Relaxed point defects in Co3GaGe2 (P6/mmm)

Each is one defect in a periodic cell, named by the atoms that it adds and removes. Nearby atoms may have rearranged, and its site needn't be the most stable one. Unless it was free, the lattice is the bulk crystal's, which may come from another functional.

One Co vacancy (Co47Ga16Ge32, net moment 0.4 μB), relaxed in r2SCAN:
95
Lattice="7.5448 4.356 7.7046 -4.9063 8.498 -7.7046 -24.9023 8.284 -15.4091" pbc="T T T"
Ge -27.345 15.375 -21.186
Co -26.08 14.682 -19.263
Ge -24.899 11.119 -17.319
Ge -24.829 13.981 -17.333
Ge -22.351 15.424 -17.329
Co -23.681 10.422 -15.409
Co -21.137 10.457 -15.409
Ga -22.369 12.579 -15.409
Co -19.858 12.616 -15.409
Co -21.081 14.736 -15.409
Co -22.316 16.863 -15.409
Ge -22.385 9.748 -13.486
Ge -17.368 9.798 -13.481
Ge -19.897 11.173 -13.489
Ge -14.891 11.228 -13.481
Ge -19.812 14.056 -13.475
Ge -17.356 15.473 -13.475
Ga -19.903 8.338 -11.557
Co -17.403 8.361 -11.555
Co -18.633 10.491 -11.559
Co -16.131 10.516 -11.557
Co -13.629 10.54 -11.555
Co -19.86 12.613 -11.568
Ga -17.357 12.639 -11.553
Co -14.859 12.67 -11.559
Co -16.083 14.794 -11.568
Co -17.308 16.916 -11.568
Co -18.584 14.765 -11.502
Ge -17.371 9.803 -9.633
Ge -12.365 9.858 -9.625
Ge -14.894 11.233 -9.633
Ge -9.877 11.283 -9.628
Ge -14.84 14.104 -9.628
Ge -12.352 15.529 -9.625
Ga -12.452 4.143 -7.705
Co -13.678 6.267 -7.705
Co -11.18 6.296 -7.705
Co -8.671 6.323 -7.705
Ga -14.904 8.39 -7.705
Co -12.404 8.415 -7.705
Ga -9.893 8.452 -7.705
Co -7.368 8.509 -7.705
Co -16.127 10.51 -7.705
Co -13.629 10.548 -7.705
Co -11.125 10.574 -7.705
Co -8.581 10.609 -7.705
Co -14.868 12.669 -7.705
Ga -12.359 12.694 -7.705
Co -9.849 12.719 -7.705
Co -11.088 14.839 -7.705
Ge -9.911 5.607 -5.784
Ge -4.92 5.661 -5.777
Ge -7.433 7.05 -5.781
Ge -12.365 9.858 -5.784
Ge -7.363 9.912 -5.795
Ge -9.877 11.283 -5.781
Ge -4.903 11.333 -5.795
Ga -7.452 4.196 -3.852
Co -4.952 4.219 -3.854
Co -8.681 6.324 -3.852
Co -6.182 6.349 -3.851
Co -3.68 6.374 -3.852
Ga -9.905 8.445 -3.852
Ga -4.906 8.497 -3.856
Co -2.408 8.528 -3.851
Co -11.13 10.565 -3.852
Co -6.133 10.623 -3.907
Ga -7.36 12.748 -3.856
Ga -2.454 4.25 -3.848
Co -7.409 8.471 -3.842
Co -8.634 10.593 -3.842
Co -3.632 10.652 -3.842
Co -4.857 12.774 -3.842
Ge -2.457 1.414 -1.91
Ge -4.917 5.656 -1.928
Ge -2.44 7.086 -1.928
Ge -7.361 9.914 -1.934
Ge -2.366 9.963 -1.92
Ge -4.905 11.331 -1.934
Ge 0.112 11.406 -1.923
Ga -0.012 0.02 0
Ga -2.442 4.229 0
Co 0.009 4.238 0
Co -3.683 6.379 0
Co -1.184 6.391 0
Co 1.312 6.424 0
Co -2.401 8.524 0
Ga 0.093 8.552 0
Co 1.369 10.712 0
Ge 0.074 5.697 1.923
Ge 2.552 7.14 1.92
Co 3.817 6.451 3.842
Co 3.77 2.182 3.852
Ga 2.546 4.303 3.852
Co 1.321 6.423 3.852

One Ga vacancy (Co48Ga15Ge32, net moment 2.4 μB), relaxed in r2SCAN:
95
Lattice="7.5448 4.356 7.7046 -4.9063 8.498 -7.7046 -24.9023 8.284 -15.4091" pbc="T T T"
Ge -27.387 15.38 -21.184
Co -26.087 14.685 -19.272
Ge -24.824 13.996 -17.336
Ge -22.342 15.426 -17.336
Co -23.664 10.445 -15.409
Co -21.147 10.452 -15.409
Ga -22.354 12.591 -15.409
Co -19.863 12.608 -15.409
Co -21.084 14.725 -15.409
Co -22.303 16.855 -15.409
Ge -22.405 9.726 -13.488
Ge -19.907 11.168 -13.489
Ge -19.831 14.044 -13.489
Ge -17.337 15.485 -13.489
Co -18.677 6.213 -11.557
Ga -19.903 8.337 -11.557
Ga -14.904 8.391 -11.557
Co -18.631 10.49 -11.568
Co -16.13 10.515 -11.583
Co -19.856 12.612 -11.568
Co -14.859 12.668 -11.568
Co -18.585 14.765 -11.583
Co -16.084 14.79 -11.568
Co -17.402 8.368 -11.546
Co -13.636 10.543 -11.546
Ga -17.358 12.64 -11.548
Co -17.313 16.912 -11.546
Ge -14.925 5.546 -9.625
Ge -12.43 6.987 -9.625
Ge -17.354 9.842 -9.634
Ge -12.372 9.852 -9.631
Ge -14.936 11.238 -9.634
Ge -9.892 11.286 -9.631
Ge -14.861 14.082 -9.626
Ge -17.361 15.438 -9.634
Ge -12.362 15.524 -9.625
Ga -12.451 4.142 -7.705
Co -13.671 6.254 -7.705
Co -11.171 6.295 -7.705
Co -8.661 6.33 -7.705
Ga -14.883 8.355 -7.705
Co -12.393 8.412 -7.705
Ga -9.911 8.444 -7.705
Co -7.397 8.506 -7.705
Co -16.09 10.445 -7.705
Co -13.629 10.532 -7.705
Co -11.132 10.569 -7.705
Co -8.635 10.606 -7.705
Co -14.867 12.632 -7.705
Ga -12.353 12.694 -7.705
Co -9.871 12.726 -7.705
Co -11.093 14.843 -7.705
Ge -9.902 5.614 -5.784
Ge -4.903 5.7 -5.775
Ge -7.403 7.056 -5.783
Ge -12.372 9.852 -5.778
Ge -7.328 9.9 -5.775
Ge -9.892 11.286 -5.778
Ge -4.91 11.296 -5.775
Ge -9.833 14.152 -5.784
Ge -7.339 15.592 -5.784
Co -6.226 2.071 -3.852
Ga -7.452 4.195 -3.852
Co -4.951 4.226 -3.863
Ga -2.453 4.249 -3.852
Co -8.679 6.32 -3.852
Ga -9.906 8.445 -3.852
Ga -4.906 8.498 -3.861
Co -8.628 10.596 -3.863
Co -4.862 12.77 -3.863
Co -6.18 6.348 -3.841
Co -3.679 6.373 -3.826
Co -7.405 8.47 -3.841
Co -2.408 8.526 -3.841
Co -6.133 10.623 -3.826
Co -3.633 10.648 -3.841
Ge -4.927 5.654 -1.921
Ge -2.433 7.094 -1.921
Ge -2.357 9.97 -1.921
Ge 0.142 11.412 -1.921
Co -1.267 2.195 0
Ga -2.474 4.285 0
Co 0.039 4.283 0
Co -3.687 6.386 0
Co -1.18 6.413 0
Co 1.319 6.427 0
Co -2.401 8.53 0
Ga 0.09 8.547 0
Co 1.4 10.694 0
Ge 0.079 5.712 1.927
Ge 2.56 7.142 1.927
Co 3.772 2.178 3.852
Ga 2.545 4.303 3.852
Co 3.823 6.454 3.863
Ge 5.124 5.758 5.775

One Ge vacancy (Co48Ga16Ge31), relaxed in r2SCAN:
95
Lattice="7.5448 4.356 7.7046 -4.9063 8.498 -7.7046 -24.9023 8.284 -15.4091" pbc="T T T"
Co -26.082 14.691 -19.257
Ga -24.816 16.838 -19.26
Ge -24.821 13.989 -17.334
Ge -22.335 15.421 -17.336
Co -23.69 10.461 -15.376
Co -21.15 10.466 -15.411
Ga -22.355 12.588 -15.366
Co -19.861 12.613 -15.403
Ga -17.361 12.639 -15.41
Co -21.086 14.735 -15.403
Co -18.584 14.765 -15.407
Co -22.316 16.856 -15.411
Ga -19.813 16.887 -15.41
Co -21.035 19.007 -15.405
Ge -22.404 9.771 -13.483
Ge -17.379 9.802 -13.483
Ge -19.902 11.173 -13.483
Ge -14.89 11.237 -13.483
Ge -19.825 14.048 -13.483
Ge -17.34 15.483 -13.483
Ge -19.792 19.728 -13.483
Co -17.404 8.366 -11.557
Co -18.638 10.487 -11.555
Co -16.136 10.521 -11.561
Co -13.634 10.529 -11.563
Co -19.861 12.613 -11.563
Ga -17.361 12.639 -11.556
Co -14.852 12.665 -11.552
Ga -12.359 12.686 -11.555
Co -18.584 14.765 -11.56
Co -16.079 14.793 -11.556
Co -17.307 16.92 -11.556
Ge -17.346 15.479 -9.663
Ge -14.918 5.55 -9.619
Ge -12.44 6.981 -9.599
Ge -17.37 9.8 -9.631
Ge -12.369 9.847 -9.632
Ge -14.895 11.229 -9.631
Ge -9.884 11.279 -9.63
Ge -14.829 14.107 -9.63
Ge -12.346 15.544 -9.632
Co -11.172 6.295 -7.706
Co -8.674 6.326 -7.703
Co -12.401 8.422 -7.706
Ga -9.888 8.455 -7.702
Co -7.38 8.487 -7.698
Ga -4.9 8.485 -7.66
Co -13.63 10.549 -7.709
Co -11.124 10.57 -7.703
Co -8.606 10.61 -7.698
Co -14.871 12.671 -7.698
Ga -12.365 12.696 -7.706
Co -9.859 12.722 -7.704
Ga -7.368 12.76 -7.66
Co -11.094 14.843 -7.706
Co -8.591 14.877 -7.7
Ge -9.914 5.602 -5.779
Ge -7.433 7.05 -5.779
Ge -12.371 9.858 -5.779
Ge -7.289 9.955 -5.778
Ge -9.877 11.283 -5.779
Co -4.958 4.216 -3.851
Ga -2.455 4.247 -3.852
Co -8.674 6.326 -3.854
Co -6.178 6.346 -3.853
Co -3.678 6.367 -3.857
Ga -9.888 8.455 -3.855
Co -7.38 8.487 -3.859
Ga -4.9 8.485 -3.897
Co -2.42 8.529 -3.859
Co -11.124 10.57 -3.854
Co -8.606 10.61 -3.859
Co -6.099 10.642 -3.852
Co -3.694 10.675 -3.886
Co -1.154 10.68 -3.85
Co -4.868 12.709 -3.886
Ga -7.368 12.76 -3.897
Co -3.593 14.906 -3.85
Ge -4.919 5.658 -1.926
Ge -2.444 7.087 -1.926
Ge -2.378 9.965 -1.927
Ge 0.105 11.402 -1.925
Co -1.192 2.144 0
Co 0.038 4.211 0.034
Co -1.183 6.387 0.006
Co 1.313 6.408 -0.002
Co -2.401 8.523 -0.005
Ga 0.092 8.544 -0.002
Co 1.367 10.702 0
Ge 0.084 5.669 1.926
Ge 2.549 7.135 1.926
Ge 2.623 10.005 1.926
Ga 2.547 4.303 3.809
Co 3.816 6.451 3.846
Ge 5.078 5.764 5.767
